Relaxed point defects in MgIn4Rh5 (C2/m)

Each is one defect in a periodic cell, named by the atoms that it adds and removes. Nearby atoms may have rearranged, and its site needn't be the most stable one. Unless it was free, the lattice is the bulk crystal's, which may come from another functional.

One In vacancy (In23Mg6Rh30), relaxed in r2SCAN:
59
Lattice="5.2581 -6.7513 5.3007 5.2581 6.7513 5.3007 -13.5053 0 -0.005" pbc="T T T"
Mg -0.007 0 0.015
Rh -8.258 0 0.538
In -2.943 0 1.063
Rh -11.225 0 1.572
In 0.759 -2.179 2.121
In -6.012 0 2.057
In 0.759 2.179 2.121
Rh -7.498 -2.24 2.643
Rh -7.498 2.24 2.643
Rh -0.754 0 2.666
In -2.224 -2.253 3.239
In -2.224 2.253 3.239
In -9.076 0 3.263
Rh -3.752 -4.493 3.683
Rh 3.004 -2.272 3.679
Rh -3.76 0 3.703
Rh 3.004 2.272 3.679
Rh -3.752 4.493 3.683
In 1.464 -4.488 4.249
In -5.285 -2.251 4.243
In -5.285 2.251 4.243
In 1.464 4.488 4.249
Rh -6.739 0 4.737
Rh -6.735 -4.497 4.763
Rh 0.024 -2.236 4.757
Rh 0.024 2.236 4.757
Rh -6.735 4.497 4.763
Mg -1.476 -4.479 5.291
Mg 5.254 -2.255 5.302
Mg -1.425 0 5.284
Mg 5.254 2.255 5.302
Mg -1.476 4.479 5.291
Rh -3.02 -2.241 5.844
Rh -3.02 2.241 5.844
Rh 3.739 -4.481 5.856
Rh 3.767 0 5.861
Rh 3.739 4.481 5.856
In -4.455 -4.503 6.343
In 2.27 -2.174 6.282
In 2.27 2.174 6.282
In -4.455 4.503 6.343
In -4.471 0 6.351
Rh 0.789 -4.497 6.912
Rh -5.995 -2.257 6.897
Rh 0.76 0 6.929
Rh -5.995 2.257 6.897
Rh 0.789 4.497 6.912
In -0.756 -2.25 7.357
In 5.992 0 7.357
In -0.756 2.25 7.357
Rh 4.507 -2.261 7.934
Rh 4.507 2.261 7.934
Rh -2.256 0 7.95
In -3.735 -2.258 8.542
In 3.031 0 8.536
In -3.735 2.258 8.542
Rh 8.243 0 8.997
In -0.023 0 9.542
Rh 5.294 0 10.059
